Relaxed point defects in Cu5SiSbS7 (P1)

Each is one defect in a periodic cell, named by the atoms that it adds and removes. Nearby atoms may have rearranged, and its site needn't be the most stable one. Unless it was free, the lattice is the bulk crystal's, which may come from another functional.

One S vacancy (Cu20S27Sb4Si4, charge -2), loosely relaxed in r2SCAN:
55
Lattice="-3.2107 4.3612 -8.3693 -4.3232 -9.6602 0.0331 -5.3741 5.2725 8.3511" pbc="T T T"
S -4.957 -1.588 -6.712
S -3.089 3.161 -6.651
Sb -7.288 -2.534 -6.084
Sb -5.342 2.303 -6.091
Cu -6.473 -5.735 -4.665
Cu -4.803 -1.03 -4.603
S -7.621 -3.993 -3.71
S -5.418 0.894 -3.714
Cu -7.644 0.32 -3.507
Cu -5.519 5.136 -3.512
S -4.519 -2.572 -2.968
S -2.313 2.298 -3.039
S -6.547 7.131 -3.022
S -8.642 2.335 -2.9
Si -6.509 -2.99 -2.203
Si -4.267 1.87 -2.218
S -5.334 3.655 -1.751
S -7.498 -1.154 -1.706
Cu -5.386 -6.341 -1.356
Cu -3.3 -1.47 -1.413
Cu -9.761 -1.463 -1.279
Cu -7.526 3.306 -1.128
S -8.569 5.368 -0.829
S -6.382 -4.373 -0.593
S -4.201 0.477 -0.604
S -10.688 0.564 -0.644
Cu -4.235 4.744 -0.088
Cu -6.35 -0.088 -0.024
S -3.397 -2.89 0.324
S -5.521 -7.734 0.409
S -9.702 -3.013 0.371
S -7.421 1.856 0.621
Cu -7.544 6.806 0.561
Cu -9.621 1.577 1.142
Cu -5.379 -3.39 1.239
Cu -3.226 1.456 1.219
S -6.364 -1.421 1.843
S -4.234 3.421 1.797
Sb -8.687 -1.927 2.345
Sb -6.587 3.288 2.384
S -9.791 0.178 2.936
S -5.365 -4.86 2.97
S -3.282 0.011 2.969
Cu -7.471 -5.408 3.64
Cu -5.38 -0.54 3.69
S -6.44 1.435 4.257
S -8.454 -3.492 4.514
Cu -8.654 0.831 4.769
Cu -6.138 5.998 5.385
Si -5.349 2.374 5.906
Si -7.422 -2.414 6.102
S -8.545 -0.648 6.51
S -6.457 4.109 6.476
Cu -9.708 -4.32 8.178
Cu -7.539 0.593 8.181

One Cu vacancy (Cu19S28Sb4Si4, charge -1), relaxed in r2SCAN:
55
Lattice="-3.2107 4.3612 -8.3693 -4.3232 -9.6602 0.0331 -5.3741 5.2725 8.3511" pbc="T T T"
S -3.094 3.032 -6.588
S -5.208 -1.731 -6.518
Sb -7.436 -2.381 -6.017
Sb -5.357 2.392 -6.001
Cu -6.444 -5.81 -4.648
S -7.521 -3.915 -3.889
S -5.301 0.896 -3.927
Cu -5.425 5.186 -3.553
Cu -7.52 0.385 -3.533
S -4.46 -2.501 -2.972
S -8.711 2.295 -2.952
S -6.572 7.116 -2.982
S -2.254 2.327 -2.946
Si -6.385 -2.912 -2.258
Si -4.271 1.942 -2.315
S -7.478 -1.123 -1.793
S -5.325 3.724 -1.798
Cu -5.408 -6.313 -1.254
Cu -9.708 -1.482 -1.337
Cu -3.296 -1.503 -1.322
Cu -7.551 3.328 -1.289
S -10.701 0.513 -0.667
S -4.257 0.538 -0.698
S -8.567 5.344 -0.713
S -6.44 -4.315 -0.644
Cu -8.603 -4.83 -0.058
Cu -6.42 -0.001 -0.108
S -9.756 -2.922 0.4
S -3.296 -2.926 0.432
S -7.59 1.881 0.45
S -5.43 -7.756 0.483
Cu -3.228 1.493 1.13
Cu -7.529 6.31 1.119
Cu -5.409 -3.323 1.172
Cu -9.737 1.554 1.153
S -6.338 -1.321 1.777
S -4.147 3.489 1.771
Sb -8.612 -1.957 2.32
Sb -6.444 2.954 2.318
S -7.584 4.931 2.933
S -5.427 -4.735 3.002
S -9.742 0.094 2.959
S -3.291 0.092 2.965
Cu -7.515 -5.354 3.71
Cu -5.389 -0.529 3.694
S -6.458 1.39 4.425
S -8.595 -3.477 4.501
Cu -8.717 0.848 4.828
Cu -6.539 5.654 4.785
Si -7.5 -2.446 6.094
Si -5.364 2.397 6.062
S -6.425 4.179 6.547
S -8.561 -0.653 6.556
Cu -9.673 -4.381 8.281
Cu -7.525 0.418 8.294

One Si vacancy (Cu20S28Sb4Si3, charge -4), loosely relaxed in r2SCAN:
55
Lattice="-3.2107 4.3612 -8.3693 -4.3232 -9.6602 0.0331 -5.3741 5.2725 8.3511" pbc="T T T"
S -3.072 3.096 -6.593
S -5.21 -1.743 -6.519
Sb -5.365 2.345 -6.144
Sb -7.512 -2.423 -5.963
Cu -6.457 -5.71 -4.671
Cu -4.17 -0.952 -4.558
S -7.511 -3.804 -4.017
S -5.392 0.916 -3.852
Cu -5.321 5.207 -3.645
Cu -7.662 0.333 -3.415
S -4.385 -2.544 -3.023
S -2.273 2.396 -2.963
S -6.577 7.087 -2.984
S -8.786 2.272 -2.942
Si -4.263 1.968 -2.309
S -5.322 3.759 -1.851
S -7.501 -1.098 -1.779
Cu -3.3 -1.503 -1.441
Cu -7.56 3.417 -1.361
Cu -9.638 -1.369 -1.347
Cu -5.468 -6.251 -1.118
S -6.464 -4.321 -0.686
S -4.232 0.569 -0.702
S -8.542 5.345 -0.587
S -10.661 0.536 -0.517
Cu -6.493 0.053 -0.212
Cu -8.529 -4.745 -0.073
S -9.801 -2.894 0.295
S -3.415 -2.93 0.281
S -7.563 1.96 0.357
S -5.493 -7.82 0.494
Cu -5.528 -3.386 1.071
Cu -7.511 6.397 1.144
Cu -3.292 1.536 1.185
Cu -9.615 1.546 1.271
S -6.266 -1.243 1.667
S -4.204 3.566 1.704
Sb -8.502 -2.093 2.281
Sb -6.485 2.86 2.393
S -3.281 0.041 2.94
S -5.45 -4.697 2.997
S -9.662 0.022 2.982
S -7.547 5.044 2.951
Cu -5.352 -0.627 3.649
Cu -7.551 -5.365 3.69
S -8.63 -3.615 4.727
S -6.385 1.13 4.674
Cu -8.634 0.888 4.856
Cu -6.552 5.686 4.881
Si -5.349 2.296 6.093
Si -7.562 -2.517 6.156
S -8.618 -0.711 6.617
S -6.404 4.112 6.588
Cu -9.632 -4.365 8.277
Cu -7.548 0.464 8.294

One Si vacancy (Cu20S28Sb4Si3, charge -2), loosely relaxed in r2SCAN:
55
Lattice="-3.2107 4.3612 -8.3693 -4.3232 -9.6602 0.0331 -5.3741 5.2725 8.3511" pbc="T T T"
S -3.097 3.053 -6.601
S -5.221 -1.75 -6.525
Sb -5.387 2.357 -6.094
Sb -7.497 -2.437 -5.942
Cu -6.497 -5.72 -4.674
Cu -4.228 -1.003 -4.512
S -7.516 -3.802 -4.012
S -5.39 0.911 -3.837
Cu -5.321 5.193 -3.622
Cu -7.659 0.318 -3.362
S -8.75 2.297 -2.959
S -2.265 2.395 -2.972
S -6.541 7.113 -2.965
S -4.441 -2.558 -2.944
Si -4.248 1.969 -2.292
S -7.509 -1.153 -1.751
S -5.323 3.751 -1.832
Cu -3.27 -1.5 -1.449
Cu -9.644 -1.442 -1.305
Cu -7.567 3.385 -1.308
Cu -5.45 -6.273 -1.136
S -4.215 0.557 -0.689
S -8.573 5.348 -0.666
S -6.444 -4.363 -0.634
S -10.697 0.512 -0.603
Cu -6.453 0.02 -0.235
Cu -8.516 -4.786 -0.052
Cu -2.195 -4.801 -0.056
S -3.382 -2.898 0.308
S -9.787 -2.949 0.373
S -7.577 1.872 0.362
S -5.471 -7.8 0.505
Cu -5.501 -3.418 1.103
Cu -7.531 6.329 1.123
Cu -9.66 1.531 1.198
Cu -3.261 1.53 1.184
S -6.291 -1.29 1.684
S -4.163 3.546 1.748
Sb -8.549 -1.987 2.303
Sb -6.484 2.902 2.346
S -5.402 -4.701 3.025
S -9.713 0.075 2.987
S -3.284 0.064 2.951
S -7.611 5.025 2.983
Cu -5.387 -0.578 3.647
Cu -7.498 -5.388 3.703
S -6.393 1.279 4.532
S -8.596 -3.538 4.579
Cu -8.647 0.931 4.821
Cu -6.509 5.715 4.84
Si -7.532 -2.469 6.123
Si -5.334 2.362 6.076
S -8.604 -0.681 6.575
S -6.393 4.165 6.556
Cu -9.654 -4.365 8.285

One Si vacancy (Cu20S28Sb4Si3, charge -3, atomic moments summing to 0.8 μB), loosely relaxed in r2SCAN:
55
Lattice="-3.2107 4.3612 -8.3693 -4.3232 -9.6602 0.0331 -5.3741 5.2725 8.3511" pbc="T T T"
S -3.091 3.069 -6.589
S -5.216 -1.744 -6.515
Sb -5.38 2.349 -6.117
Sb -7.503 -2.437 -5.957
Cu -6.472 -5.719 -4.673
Cu -4.204 -0.987 -4.523
S -7.51 -3.803 -4.017
S -5.385 0.921 -3.849
Cu -5.321 5.202 -3.639
Cu -7.666 0.342 -3.385
S -4.427 -2.56 -2.97
S -8.783 2.296 -2.972
S -2.264 2.395 -2.966
S -6.56 7.095 -2.973
Si -4.249 1.974 -2.301
S -7.504 -1.13 -1.778
S -5.319 3.759 -1.845
Cu -3.284 -1.505 -1.446
Cu -7.565 3.404 -1.362
Cu -9.644 -1.396 -1.343
Cu -5.454 -6.276 -1.116
S -4.214 0.562 -0.702
S -6.443 -4.353 -0.64
S -8.555 5.34 -0.62
S -10.672 0.524 -0.544
Cu -6.465 0.057 -0.257
Cu -8.519 -4.762 -0.07
S -9.798 -2.913 0.325
S -3.396 -2.913 0.297
S -7.574 1.925 0.336
S -5.486 -7.821 0.509
Cu -5.505 -3.398 1.105
Cu -7.524 6.363 1.144
Cu -9.626 1.543 1.242
Cu -3.283 1.528 1.188
S -6.278 -1.251 1.642
S -4.177 3.563 1.721
Sb -8.521 -2.039 2.28
Sb -6.479 2.87 2.356
S -3.28 0.048 2.942
S -5.42 -4.708 3.018
S -9.688 0.048 2.98
S -7.584 5.023 2.971
Cu -5.387 -0.576 3.626
Cu -7.522 -5.38 3.696
S -6.394 1.222 4.614
S -8.62 -3.595 4.683
Cu -8.645 0.906 4.839
Cu -6.546 5.688 4.871
Si -5.337 2.331 6.1
Si -7.55 -2.499 6.152
S -8.614 -0.698 6.599
S -6.398 4.136 6.588
Cu -9.637 -4.366 8.29
Cu -7.559 0.467 8.297

One Si vacancy (Cu20S28Sb4Si3, charge -5, atomic moments summing to 0.8 μB), relaxed in r2SCAN:
55
Lattice="-3.2107 4.3612 -8.3693 -4.3232 -9.6602 0.0331 -5.3741 5.2725 8.3511" pbc="T T T"
S -3.064 3.135 -6.659
S -5.197 -1.74 -6.503
Sb -5.333 2.286 -6.144
Sb -7.515 -2.416 -5.987
Cu -6.473 -5.709 -4.692
Cu -4.157 -0.953 -4.554
S -7.513 -3.795 -4.039
S -5.413 0.848 -3.746
Cu -5.312 5.189 -3.666
Cu -7.696 0.332 -3.37
S -4.379 -2.55 -3.029
S -2.3 2.396 -2.976
S -6.577 7.077 -2.992
S -8.784 2.287 -2.934
Si -4.283 1.939 -2.299
S -5.312 3.753 -1.854
S -7.492 -1.129 -1.761
Cu -3.301 -1.476 -1.456
Cu -9.639 -1.353 -1.358
Cu -7.545 3.436 -1.35
Cu -5.472 -6.252 -1.125
S -6.455 -4.325 -0.667
S -4.219 0.564 -0.669
S -8.537 5.356 -0.583
S -10.66 0.551 -0.525
Cu -6.484 0.05 -0.203
Cu -8.526 -4.747 -0.071
S -9.79 -2.892 0.269
S -3.413 -2.915 0.272
S -7.557 1.967 0.364
S -5.527 -7.825 0.467
Cu -5.519 -3.387 1.101
Cu -7.492 6.432 1.131
Cu -3.295 1.527 1.211
Cu -9.615 1.545 1.278
S -6.271 -1.248 1.674
S -4.211 3.563 1.703
Sb -8.506 -2.101 2.27
Sb -6.5 2.877 2.401
S -3.276 0.009 2.923
S -7.563 5.076 2.932
S -5.448 -4.694 3.027
S -9.652 0.012 2.985
Cu -5.349 -0.623 3.645
Cu -7.559 -5.368 3.689
S -8.627 -3.61 4.734
S -6.387 1.11 4.682
Cu -8.63 0.881 4.861
Cu -6.556 5.703 4.863
Si -5.35 2.29 6.084
Si -7.562 -2.504 6.157
S -8.616 -0.706 6.631
S -6.409 4.109 6.554
Cu -9.646 -4.326 8.222
Cu -7.538 0.467 8.322

One Sb vacancy (Cu20S28Sb3Si4, charge -5), relaxed in r2SCAN:
55
Lattice="-3.2107 4.3612 -8.3693 -4.3232 -9.6602 0.0331 -5.3741 5.2725 8.3511" pbc="T T T"
S -3.017 3.136 -6.724
S -5.254 -1.727 -6.614
Sb -5.282 2.322 -6.063
Sb -7.561 -2.463 -6.038
Cu -6.442 -5.779 -4.707
Cu -4.185 -0.938 -4.736
S -7.553 -4.071 -3.658
S -5.362 0.723 -3.672
Cu -7.635 0.397 -3.481
Cu -5.508 5.154 -3.524
S -4.473 -2.577 -2.981
S -2.307 2.308 -2.977
S -6.58 7.114 -3.016
S -8.706 2.363 -2.937
Si -6.454 -2.973 -2.23
Si -4.297 1.844 -2.243
S -5.345 3.641 -1.772
S -7.481 -1.143 -1.742
Cu -9.753 -1.42 -1.384
Cu -3.276 -1.418 -1.399
Cu -5.4 -6.204 -1.338
Cu -7.572 3.275 -1.142
S -8.526 5.366 -0.715
S -4.214 0.52 -0.565
S -10.637 0.572 -0.592
S -6.409 -4.292 -0.546
Cu -8.602 -4.853 0.025
Cu -6.445 0.132 -0.028
S -5.51 -7.73 0.302
S -9.81 -2.936 0.26
S -3.323 -2.875 0.327
S -7.49 1.953 0.612
Cu -5.351 -3.236 1.208
Cu -9.555 1.594 1.202
Cu -3.236 1.65 1.225
Cu -7.517 6.313 1.261
S -6.376 -1.291 1.77
S -4.281 3.505 1.79
Sb -8.657 -2.09 2.307
S -9.703 0.067 2.95
S -3.25 0.076 2.915
S -7.502 4.826 2.893
S -5.426 -4.665 2.982
Cu -7.555 -5.353 3.583
Cu -5.392 -0.449 3.674
S -6.42 1.492 4.282
S -8.589 -3.558 4.703
Cu -6.625 5.662 4.743
Cu -8.559 0.827 4.783
Si -5.423 2.307 5.935
Si -7.487 -2.449 6.113
S -6.41 4.13 6.513
S -8.536 -0.638 6.558
Cu -9.657 -4.307 8.189
Cu -7.466 0.536 8.263

One Sb vacancy (Cu20S28Sb3Si4, charge -3, atomic moments summing to 1.6 μB), loosely relaxed in r2SCAN:
55
Lattice="-3.2107 4.3612 -8.3693 -4.3232 -9.6602 0.0331 -5.3741 5.2725 8.3511" pbc="T T T"
S -3.058 3.089 -6.674
S -5.147 -1.715 -6.542
Sb -7.473 -2.42 -6.069
Sb -5.351 2.402 -6.046
Cu -6.467 -5.779 -4.68
Cu -4.115 -0.92 -4.667
S -7.545 -3.932 -3.813
S -5.329 0.797 -3.764
Cu -5.477 5.195 -3.558
Cu -7.606 0.407 -3.515
S -4.437 -2.56 -2.965
S -2.276 2.322 -2.972
S -6.588 7.125 -3.011
S -8.703 2.36 -2.94
Si -4.271 1.897 -2.254
Si -6.43 -2.906 -2.248
S -7.493 -1.102 -1.763
S -5.333 3.687 -1.814
Cu -9.763 -1.413 -1.375
Cu -5.391 -6.266 -1.276
Cu -3.273 -1.458 -1.335
Cu -7.564 3.262 -1.139
S -8.518 5.359 -0.711
S -6.45 -4.306 -0.631
S -4.239 0.517 -0.62
S -10.663 0.566 -0.572
Cu -10.65 4.828 -0.087
Cu -6.443 0.069 -0.03
Cu -4.295 4.813 0.005
S -9.815 -2.928 0.261
S -5.529 -7.777 0.368
S -3.317 -2.94 0.371
S -7.491 1.914 0.578
Cu -5.389 -3.299 1.187
Cu -9.555 1.548 1.213
Cu -3.277 1.653 1.186
Cu -7.509 6.299 1.243
S -6.38 -1.337 1.794
S -4.323 3.503 1.788
Sb -8.673 -2.086 2.317
S -3.315 0.141 2.918
S -7.469 4.816 2.876
S -5.434 -4.72 2.991
S -9.721 0.051 2.965
Cu -7.572 -5.375 3.587
Cu -5.421 -0.444 3.689
S -6.428 1.507 4.291
S -8.573 -3.546 4.68
Cu -6.619 5.652 4.741
Cu -8.559 0.819 4.782
Si -5.426 2.311 5.945
Si -7.484 -2.448 6.133
S -6.424 4.138 6.523
S -8.541 -0.636 6.568
Cu -9.68 -4.346 8.211

One Sb vacancy (Cu20S28Sb3Si4, charge -1), relaxed in r2SCAN:
55
Lattice="-3.2107 4.3612 -8.3693 -4.3232 -9.6602 0.0331 -5.3741 5.2725 8.3511" pbc="T T T"
S -3.086 3.027 -6.62
S -5.127 -1.74 -6.521
Sb -7.456 -2.388 -6.075
Sb -5.386 2.462 -6.038
Cu -6.455 -5.79 -4.673
Cu -4.1 -0.893 -4.641
S -7.537 -3.896 -3.912
S -5.347 0.875 -3.888
Cu -5.457 5.219 -3.561
Cu -7.596 0.403 -3.517
S -4.416 -2.531 -2.958
S -2.262 2.321 -2.979
S -8.701 2.361 -2.952
S -6.577 7.144 -2.988
Si -6.425 -2.889 -2.274
Si -4.263 1.939 -2.295
S -7.484 -1.094 -1.773
S -5.356 3.711 -1.83
Cu -9.735 -1.464 -1.325
Cu -3.257 -1.477 -1.285
Cu -5.402 -6.307 -1.242
Cu -7.573 3.214 -1.113
S -6.46 -4.313 -0.664
S -4.268 0.53 -0.681
S -8.514 5.323 -0.725
S -10.685 0.548 -0.614
Cu -10.652 4.8 -0.079
Cu -6.45 0.079 -0.033
Cu -4.298 4.796 -0.028
S -9.816 -2.95 0.333
S -5.529 -7.809 0.417
S -3.298 -2.963 0.418
S -7.463 1.929 0.649
Cu -5.405 -3.316 1.172
Cu -9.549 1.521 1.196
Cu -3.312 1.664 1.161
Cu -7.554 6.252 1.208
S -6.35 -1.325 1.794
S -4.321 3.515 1.78
Sb -8.629 -2.051 2.324
S -3.327 0.177 2.93
S -7.466 4.817 2.882
S -5.444 -4.73 2.999
S -9.717 0.048 2.971
Cu -7.584 -5.405 3.598
Cu -5.426 -0.431 3.706
S -6.437 1.522 4.279
S -8.584 -3.492 4.587
Cu -8.56 0.83 4.792
Cu -6.617 5.61 4.768
Si -5.424 2.303 5.944
Si -7.488 -2.431 6.117
S -8.561 -0.63 6.578
S -6.409 4.138 6.553
Cu -9.677 -4.375 8.268

One Sb vacancy (Cu20S28Sb3Si4, charge -6, atomic moments summing to 0.8 μB), relaxed in r2SCAN:
55
Lattice="-3.2107 4.3612 -8.3693 -4.3232 -9.6602 0.0331 -5.3741 5.2725 8.3511" pbc="T T T"
S -3.025 3.132 -6.725
S -5.27 -1.706 -6.622
Sb -5.285 2.307 -6.078
Sb -7.566 -2.463 -6.028
Cu -6.442 -5.783 -4.726
Cu -4.189 -0.932 -4.733
S -5.362 0.723 -3.658
S -7.547 -4.106 -3.63
Cu -7.632 0.399 -3.472
Cu -5.502 5.151 -3.512
S -4.477 -2.584 -2.995
S -2.306 2.309 -2.988
S -6.582 7.117 -3.036
S -8.718 2.36 -2.942
Si -6.455 -2.985 -2.236
Si -4.287 1.849 -2.246
S -5.336 3.642 -1.761
S -7.488 -1.158 -1.748
Cu -9.769 -1.401 -1.377
Cu -3.282 -1.411 -1.418
Cu -5.401 -6.197 -1.334
Cu -7.563 3.282 -1.158
S -8.53 5.364 -0.726
S -4.206 0.525 -0.571
S -10.624 0.584 -0.558
S -6.404 -4.286 -0.534
Cu -6.442 0.128 -0.064
Cu -8.586 -4.837 0.049
S -5.505 -7.727 0.308
S -9.825 -2.931 0.257
S -3.328 -2.865 0.308
S -7.516 1.939 0.576
Cu -5.352 -3.22 1.217
Cu -9.574 1.605 1.237
Cu -3.232 1.649 1.236
Cu -7.519 6.321 1.272
S -6.37 -1.271 1.752
S -4.286 3.504 1.795
Sb -8.644 -2.122 2.299
S -9.699 0.052 2.95
S -3.236 0.07 2.919
S -7.5 4.831 2.9
S -5.422 -4.646 2.983
Cu -7.548 -5.318 3.566
Cu -5.39 -0.453 3.671
S -6.42 1.495 4.273
Cu -6.615 5.657 4.747
S -8.599 -3.602 4.763
Cu -8.55 0.825 4.783
Si -5.415 2.308 5.926
Si -7.497 -2.465 6.123
S -6.409 4.123 6.521
S -8.541 -0.647 6.553
Cu -9.638 -4.305 8.19
Cu -7.477 0.541 8.247

One interstitial S atom (Cu20S29Sb4Si4, charge -2), relaxed in r2SCAN:
57
Lattice="-3.2107 4.3612 -8.3693 -4.3232 -9.6602 0.0331 -5.3741 5.2725 8.3511" pbc="T T T"
S -5.224 -0.582 -6.69
S -3.212 3.022 -6.591
Sb -5.478 2.209 -6.088
Sb -7.248 -2.385 -6.026
Cu -6.504 -5.845 -4.69
Cu -3.986 -0.892 -4.223
S -7.612 -4.002 -3.874
S -5.294 0.889 -3.686
Cu -7.571 0.31 -3.587
Cu -5.494 5.147 -3.533
S -8.693 2.254 -2.962
S -6.521 7.124 -3.026
S -4.49 -2.704 -2.92
S -2.259 2.431 -2.863
Si -6.516 -3.033 -2.281
Si -4.238 1.958 -2.193
S -7.468 -1.188 -1.82
S -5.341 3.724 -1.763
Cu -3.258 -1.323 -1.588
Cu -9.693 -1.491 -1.333
Cu -7.561 3.355 -1.319
Cu -5.374 -6.306 -1.111
S -8.478 5.392 -0.747
S -6.481 -4.348 -0.601
S -10.748 0.456 -0.642
S -4.137 0.554 -0.596
Cu -6.286 -0.155 -0.155
Cu -4.325 4.803 -0.05
Cu -4.354 -9.605 0.005
S -3.425 -2.713 0.16
S -7.403 1.731 0.213
S -9.805 -2.945 0.374
S -5.492 -7.746 0.626
Cu -9.398 1.056 1.03
Cu -5.39 -3.344 1.155
Cu -7.548 6.359 1.176
Cu -3.276 1.549 1.288
S -6.249 -1.321 1.782
S -4.317 3.473 1.801
S -9.54 3.017 2.173
Sb -8.491 -2.157 2.296
Sb -6.71 2.967 2.291
S -5.459 -4.806 2.948
S -9.702 -0.139 2.974
S -3.263 0.016 2.97
S -7.394 5.193 3.123
Cu -7.556 -5.405 3.637
Cu -5.333 -0.531 3.699
S -6.406 1.349 4.467
S -8.541 -3.525 4.582
Cu -8.622 0.72 4.792
Cu -6.414 5.863 5.015
Si -5.308 2.401 6.008
Si -7.451 -2.489 6.127
S -8.568 -0.729 6.585
S -6.357 4.177 6.555
Cu -7.549 0.79 7.871

One interstitial Cu atom (Cu21S28Sb4Si4, charge +1), relaxed in r2SCAN:
57
Lattice="-3.2107 4.3612 -8.3693 -4.3232 -9.6602 0.0331 -5.3741 5.2725 8.3511" pbc="T T T"
S -5.179 -1.801 -6.511
S -3.128 3.063 -6.543
Sb -7.5 -2.37 -6.031
Sb -5.41 2.431 -6.039
Cu -6.447 -5.798 -4.604
Cu -4.216 -0.91 -4.649
S -7.529 -3.888 -3.91
S -5.34 0.922 -3.875
Cu -5.423 5.202 -3.556
Cu -7.581 0.369 -3.543
S -4.465 -2.535 -2.996
S -8.708 2.292 -2.961
S -2.236 2.314 -2.954
S -6.468 7.173 -2.981
Si -6.462 -2.878 -2.251
Si -4.24 1.954 -2.293
S -7.477 -1.087 -1.779
S -5.308 3.736 -1.82
Cu -3.209 -1.318 -1.355
Cu -7.534 3.368 -1.36
Cu -9.681 -1.501 -1.25
Cu -5.455 -6.293 -1.249
S -6.427 -4.287 -0.655
S -10.701 0.497 -0.68
S -4.241 0.571 -0.669
S -8.439 5.377 -0.642
Cu -8.585 -4.843 -0.092
Cu -6.406 0.006 -0.088
Cu -12.853 0.005 -0.026
Cu -10.593 4.744 0.001
S -3.25 -2.941 0.314
S -7.548 1.92 0.357
S -5.459 -7.757 0.482
S -9.735 -2.965 0.451
Cu -5.364 -3.273 1.124
Cu -9.653 1.547 1.058
Cu -3.249 1.533 1.176
Cu -7.509 6.39 1.189
S -6.256 -1.275 1.8
S -4.162 3.538 1.763
Sb -8.524 -1.968 2.296
Sb -6.426 2.851 2.318
S -9.804 0.031 2.796
S -5.417 -4.682 2.957
S -3.307 0.143 2.984
S -7.532 4.927 2.953
Cu -7.504 -5.326 3.682
Cu -5.374 -0.474 3.747
S -8.598 -3.455 4.454
S -6.417 1.409 4.627
Cu -6.495 5.646 4.819
Cu -9.42 0.458 4.877
Si -7.479 -2.482 6.073
Si -5.224 2.428 6.109
Cu -7.937 1.659 6.382
S -8.579 -0.711 6.626
S -6.324 4.217 6.584

One interstitial Si atom (Cu20S28Sb4Si5, charge +2), loosely relaxed in r2SCAN:
57
Lattice="-3.2107 4.3612 -8.3693 -4.3232 -9.6602 0.0331 -5.3741 5.2725 8.3511" pbc="T T T"
S -2.997 3.112 -6.669
S -5.333 -1.67 -6.556
Sb -5.219 2.296 -6.068
Sb -7.57 -2.365 -6.001
Cu -6.415 -5.777 -4.708
Cu -4.474 -0.954 -4.617
S -7.505 -3.904 -3.915
S -5.456 0.98 -3.869
Cu -7.67 0.34 -3.531
Cu -5.375 5.262 -3.508
S -4.422 -2.483 -2.952
S -2.274 2.419 -2.959
S -6.56 7.154 -3.026
S -8.693 2.296 -2.879
Si -6.418 -2.888 -2.298
Si -4.264 2.03 -2.332
S -7.483 -1.111 -1.803
S -5.338 3.767 -1.791
Cu -9.763 -1.343 -1.402
Cu -5.391 -6.198 -1.333
Cu -3.238 -1.53 -1.287
Cu -7.537 3.447 -1.344
S -4.21 0.532 -0.755
S -6.426 -4.266 -0.676
S -8.583 5.409 -0.722
S -10.659 0.624 -0.606
Cu -8.608 -4.657 -0.179
Cu -6.101 -0.536 -0.142
S -9.776 -2.777 0.311
S -5.423 -7.649 0.376
S -3.343 -2.929 0.456
S -7.6 2.451 0.75
Cu -2.86 0.926 1.038
Cu -7.511 6.306 1.139
Cu -5.442 -3.353 1.156
Cu -9.743 1.642 1.232
Si -6.748 4.175 1.673
S -4.639 3.921 1.836
S -6.358 -1.4 1.9
Sb -5.465 1.389 1.855
Sb -8.724 -1.93 2.373
S -5.559 -4.723 2.988
S -9.719 0.195 2.975
S -3.14 -0.035 3.051
S -7.742 5.127 3.195
Cu -7.624 -5.279 3.764
Cu -5.329 -0.531 3.845
S -6.436 1.462 4.391
S -8.608 -3.379 4.57
Cu -8.631 0.906 4.798
Cu -6.453 5.783 4.955
Si -5.36 2.433 6.002
Si -7.49 -2.354 6.141
S -8.558 -0.558 6.542
S -6.403 4.204 6.571
Cu -7.519 0.515 8.231
Cu -9.64 -4.286 8.267

One interstitial Sb atom (Cu20S28Sb5Si4, charge +3), loosely relaxed in r2SCAN:
57
Lattice="-3.2107 4.3612 -8.3693 -4.3232 -9.6602 0.0331 -5.3741 5.2725 8.3511" pbc="T T T"
S -2.991 3.086 -6.568
S -5.261 -1.861 -6.509
Sb -7.562 -2.413 -5.973
Sb -5.231 2.426 -5.978
Cu -4.297 -0.864 -4.716
Cu -6.362 -5.834 -4.601
S -7.509 -3.959 -3.949
S -5.373 0.941 -3.858
Cu -5.356 5.118 -3.608
Cu -7.59 0.374 -3.519
S -4.585 -2.474 -3.047
S -10.402 -2.423 -3.037
S -8.717 2.298 -2.955
S -2.238 2.295 -2.956
Si -6.554 -2.884 -2.27
Si -4.243 1.967 -2.283
S -7.451 -1.053 -1.754
S -5.312 3.752 -1.826
Cu -7.534 3.393 -1.372
Cu -5.508 -6.344 -1.198
Cu -9.615 -1.468 -1.164
Cu -3.999 -1.458 -1.127
S -8.308 5.498 -0.822
S -6.468 -4.321 -0.701
S -10.69 0.487 -0.669
S -4.219 0.656 -0.601
Cu -12.831 -0.048 -0.054
Cu -6.368 0.055 -0.088
Cu -4.283 4.814 -0.122
Cu -2.934 -5.053 0.198
S -7.569 1.939 0.338
S -5.444 -7.818 0.504
S -9.707 -2.961 0.49
S -3.479 -2.898 0.549
Cu -9.638 1.534 1.052
Cu -5.621 -3.348 1.171
Cu -7.503 6.37 1.169
Cu -3.198 1.553 1.256
S -6.32 -1.276 1.779
S -4.149 3.531 1.751
Sb -6.433 2.921 2.249
Sb -8.558 -1.932 2.34
S -9.752 0.104 2.844
S -7.594 4.936 2.944
S -5.413 -4.68 2.988
S -3.256 0.046 2.957
Cu -7.492 -5.314 3.624
Cu -5.313 -0.611 3.68
S -8.596 -3.478 4.423
S -5.981 1.456 4.395
Cu -6.502 5.659 4.769
Cu -9.375 0.604 4.944
Si -4.792 2.528 5.916
Si -7.468 -2.539 6.058
S -6.083 4.174 6.451
S -8.664 -0.795 6.55
Sb -7.51 1.864 6.594
